Relaxed structures from a DFT study of these cases:
- the reaction Al(OiPr)* + iPrOH(g) → Al(OiPr)2* + H* (on O) at a top Al atom (originally bonded to 3 O) on bare α-Al2O3(0001)
- a top Al atom (originally bonded to 3 O) carrying 1 OiPr (the surface has 1 H on its O atoms) on bare α-Al2O3(0001)
- a top Al atom (originally bonded to 3 O) carrying 2 OiPr (the surface has 2 H on its O atoms) on bare α-Al2O3(0001)

They can include metastable forms and reference structures, such as a clean host or a free molecule. Learned potentials proposed many of the starting structures, and made any amorphous part.

A slab (Al56C6H16O86), relaxed in r2SCAN+rVV10 with the first 35 atoms held:
164
Lattice="12.5758 0 0 -6.2879 10.891 0 0 0 27.5" pbc="T T F"
Al 0.001 0 6
Al 8.085 1.556 6
Al 3.594 3.112 6
Al -0.897 4.668 6
Al 7.187 6.224 6
Al 2.696 7.78 6
Al -1.796 9.335 6
O 11.002 0.59 6.137
O 1.299 1.069 6.137
O 3.871 1.453 6.137
O 6.511 2.146 6.137
O 9.383 2.625 6.137
O -0.621 3.009 6.137
O 2.019 3.702 6.137
O 4.892 4.181 6.137
O 7.464 4.565 6.137
O -2.472 5.258 6.137
O 0.401 5.737 6.137
O 2.972 6.121 6.137
O 5.612 6.814 6.137
O -4.091 7.293 6.137
O -1.519 7.677 6.137
O 1.121 8.369 6.137
O 3.994 8.848 6.137
O 6.565 9.233 6.137
O -3.37 9.925 6.137
O -0.498 10.404 6.137
O 2.074 10.789 6.137
Al 5.391 1.038 7.002
Al 0.899 2.594 7.002
Al 8.984 4.149 7.002
Al 4.492 5.705 7.002
Al 0.001 7.261 7.002
Al -4.491 8.817 7.002
Al 3.594 10.373 7.002
Al 2.698 0.522 7.282
Al 10.779 2.079 7.277
Al 6.287 3.631 7.284
Al 1.798 5.184 7.286
Al -2.693 6.74 7.284
Al 5.388 8.296 7.28
Al 0.901 9.853 7.284
O 4.271 0.058 8.295
O 6.782 0.557 8.278
O 9.589 0.928 8.268
O -0.209 1.621 8.263
O 2.306 2.115 8.282
O 5.096 2.487 8.29
O 7.858 3.179 8.275
O 10.382 3.681 8.277
O 0.618 4.053 8.281
O 3.381 4.731 8.279
O 5.89 5.227 8.279
O 8.695 5.609 8.291
O -1.112 6.292 8.283
O 1.406 6.789 8.289
O 4.206 7.152 8.278
O 6.977 7.837 8.282
O -3.081 8.341 8.292
O -0.284 8.715 8.291
O 2.478 9.392 8.286
O 5.001 9.884 8.272
O -4.771 10.261 8.275
Al 0.008 0.004 9.138
Al 8.073 1.552 9.149
Al 3.591 3.12 9.189
Al -0.892 4.68 9.186
Al 7.172 6.218 9.179
Al 2.708 7.771 9.19
Al -1.786 9.337 9.193
Al 5.379 1.042 9.592
Al 0.923 2.594 9.597
Al 8.969 4.17 9.605
Al 4.484 5.7 9.583
Al 0.018 7.263 9.578
Al -4.483 8.807 9.558
Al 3.581 10.349 9.596
O 11.196 0.476 10.399
O 9.182 2.518 10.408
O -0.618 3.224 10.42
O 8.373 0.119 10.474
O 1.107 0.958 10.456
O 3.867 1.656 10.505
O 6.676 2.035 10.481
O 2.209 3.592 10.463
O 4.705 4.093 10.493
O 7.462 4.794 10.474
O -2.288 5.119 10.494
O 0.208 5.665 10.495
O 2.988 6.319 10.495
O 5.775 6.697 10.482
O 8.308 7.207 10.498
O -1.486 7.872 10.499
O 1.295 8.265 10.51
O 3.804 8.729 10.46
O 6.593 9.412 10.477
O -3.215 9.79 10.517
O -0.685 10.32 10.501
Al 10.769 2.088 11.185
Al 2.666 0.546 11.511
Al 6.292 3.638 11.484
Al 1.771 5.168 11.478
Al -2.673 6.704 11.452
Al 5.368 8.292 11.478
Al 0.937 9.875 11.511
Al 8.118 1.579 11.726
Al 6.283 10.86 11.698
Al 3.557 3.104 11.785
Al -0.976 4.594 11.832
Al 7.175 6.192 11.763
Al 2.7 7.806 11.787
Al -1.787 9.337 11.786
O 9.691 1.131 12.54
Al -4.484 8.812 12.524
O 7.004 0.483 12.637
O -0.382 1.495 12.564
O 5.108 2.694 12.625
O 7.713 3.089 12.595
O 0.613 4.215 12.574
O 3.171 4.627 12.647
O 6.055 5.109 12.634
O 8.724 5.736 12.583
O 1.579 6.672 12.631
Al -0.01 7.243 12.626
O 4.215 7.365 12.648
O 6.79 7.731 12.621
O -2.908 8.193 12.626
O -0.258 8.923 12.633
O 5.137 9.788 12.554
O -4.788 10.475 12.611
O -2.199 10.867 12.641
Al 5.405 1.037 12.727
O 2.408 2.023 12.664
O 10.582 3.379 12.672
H 8.425 3.744 12.677
Al 4.474 5.696 12.702
O -1.314 6.157 12.658
O 2.347 9.347 12.661
Al 3.635 10.371 13.147
Al 0.873 2.621 13.151
H 8.904 5.989 13.49
Al 10.894 1.979 13.726
O 10.406 0.45 14.692
O -0.197 2.623 14.703
H -0.209 4.674 14.881
H 6.025 9.386 14.936
H 0.438 0.08 15.285
H 10.121 3.833 15.45
C -0.294 3.802 15.539
H 3.638 8.876 15.589
C 6.054 10.2 15.664
C 4.659 10.747 15.899
H 1.81 3.77 15.998
C -1.656 3.809 16.202
C 3.689 9.67 16.343
C 0.854 3.788 16.526
H 2.688 10.078 16.486
H 10.984 0.655 16.646
H 6.459 9.82 16.605
H 10.791 2.931 16.84
H -1.783 4.7 16.818
H 0.795 2.906 17.168
H 0.832 4.682 17.152
H 4.021 9.213 17.277

A slab (Al56C6H16O86), relaxed in r2SCAN+rVV10 with the first 35 atoms held:
164
Lattice="12.5758 0 0 -6.2879 10.891 0 0 0 27.5" pbc="T T F"
Al 0.001 0 6
Al 8.085 1.556 6
Al 3.594 3.112 6
Al -0.897 4.668 6
Al 7.187 6.224 6
Al 2.696 7.78 6
Al -1.796 9.335 6
O 11.002 0.59 6.137
O 1.299 1.069 6.137
O 3.871 1.453 6.137
O 6.511 2.146 6.137
O 9.383 2.625 6.137
O -0.621 3.009 6.137
O 2.019 3.702 6.137
O 4.892 4.181 6.137
O 7.464 4.565 6.137
O -2.472 5.258 6.137
O 0.401 5.737 6.137
O 2.972 6.121 6.137
O 5.612 6.814 6.137
O -4.091 7.293 6.137
O -1.519 7.677 6.137
O 1.121 8.369 6.137
O 3.994 8.848 6.137
O 6.565 9.233 6.137
O -3.37 9.925 6.137
O -0.498 10.404 6.137
O 2.074 10.789 6.137
Al 5.391 1.038 7.002
Al 0.899 2.594 7.002
Al 8.984 4.149 7.002
Al 4.492 5.705 7.002
Al 0.001 7.261 7.002
Al -4.491 8.817 7.002
Al 3.594 10.373 7.002
Al 2.697 0.516 7.283
Al 10.777 2.075 7.284
Al 6.293 3.629 7.277
Al 1.797 5.19 7.281
Al -2.693 6.743 7.284
Al 5.388 8.297 7.284
Al 0.897 9.855 7.286
O 4.272 0.059 8.281
O 6.796 0.551 8.28
O 9.6 0.93 8.283
O -0.218 1.611 8.292
O 2.289 2.115 8.275
O 5.102 2.484 8.263
O 7.879 3.172 8.276
O 10.392 3.67 8.291
O 0.605 4.044 8.282
O 3.365 4.731 8.271
O 5.891 5.235 8.268
O 8.706 5.609 8.274
O -1.112 6.29 8.278
O 1.397 6.786 8.278
O 4.201 7.163 8.287
O 6.973 7.852 8.278
O -3.088 8.347 8.289
O -0.287 8.71 8.279
O 2.483 9.392 8.289
O 4.996 9.892 8.291
O -4.779 10.275 8.295
Al 3.593 3.104 9.138
Al 7.189 6.236 9.149
Al 8.093 1.546 9.187
Al -0.895 4.683 9.178
Al 2.681 7.773 9.191
Al -1.787 9.333 9.188
Al 6.286 10.883 9.193
Al 5.38 1.017 9.597
Al 0.887 2.593 9.561
Al 9.009 4.152 9.606
Al 4.477 5.728 9.596
Al 0 7.27 9.583
Al -4.481 8.824 9.591
Al 3.588 10.358 9.577
O 6.698 2.037 10.417
O 4.694 4.07 10.396
O 7.471 4.792 10.407
O 8.399 0.1 10.495
O 11.154 0.463 10.501
O 1.104 1.003 10.517
O 3.869 1.675 10.454
O 9.171 2.535 10.495
O -0.609 3.207 10.497
O 2.161 3.588 10.479
O -2.273 5.145 10.473
O 0.219 5.654 10.483
O 2.964 6.345 10.462
O 5.798 6.694 10.472
O 8.306 7.205 10.481
O -1.501 7.882 10.492
O 1.285 8.257 10.495
O 3.816 8.752 10.513
O 6.588 9.437 10.502
O -3.194 9.825 10.504
O -0.688 10.294 10.461
Al 6.303 3.633 11.184
Al 2.735 0.531 11.511
Al 10.737 2.077 11.454
Al 1.804 5.208 11.481
Al -2.69 6.734 11.484
Al 5.39 8.255 11.512
Al 0.895 9.888 11.477
Al 3.573 3.133 11.698
Al 7.189 6.183 11.725
Al 8.059 1.664 11.834
Al -0.918 4.694 11.762
Al 2.714 7.763 11.789
Al -1.785 9.37 11.783
Al 6.287 10.884 11.787
Al 0.895 2.591 12.536
O 6.013 5.043 12.533
O 6.935 0.478 12.57
O -0.43 1.536 12.626
O 2.488 2.022 12.613
O 5.09 2.694 12.55
O 10.488 3.582 12.583
O 0.607 4.257 12.619
O 3.218 4.659 12.56
O 8.7 5.779 12.594
O -1.297 6.205 12.634
O 1.577 6.671 12.649
O 6.797 7.695 12.637
O -2.914 8.231 12.624
O -0.272 8.944 12.646
O 2.293 9.302 12.633
O 5.164 9.766 12.633
Al 3.585 10.391 12.612
O -4.759 10.475 12.641
O 4.14 0.013 12.661
O 9.584 1.172 12.658
O 7.519 3.15 12.679
H 8.909 4.835 12.68
Al 0.001 7.281 12.702
O 4.226 7.299 12.663
Al -4.498 8.804 12.716
Al 4.473 5.673 13.149
Al 5.423 1.042 13.154
H 10.606 3.308 13.493
Al 6.147 3.578 13.724
O 5.876 1.982 14.708
O 5.096 4.781 14.695
H 0.919 10.505 14.916
H 8.549 1.817 14.957
H 2.429 4.287 15.055
H 3.363 2.802 15.261
C 3.123 3.762 15.718
H -0.655 10.445 15.733
C 6.612 1.476 15.843
H 3.402 6.508 15.828
C 0.36 10.851 15.788
C 7.996 2.095 15.857
H 7.937 3.19 15.904
C 4.375 4.59 15.938
C 4.07 5.963 16.503
H 5.058 4.058 16.609
H 4.983 6.546 16.63
H 6.058 1.791 16.736
H 8.554 1.768 16.737
H 2.63 3.583 16.675
H 0.828 10.451 16.689
H 3.568 5.877 17.468
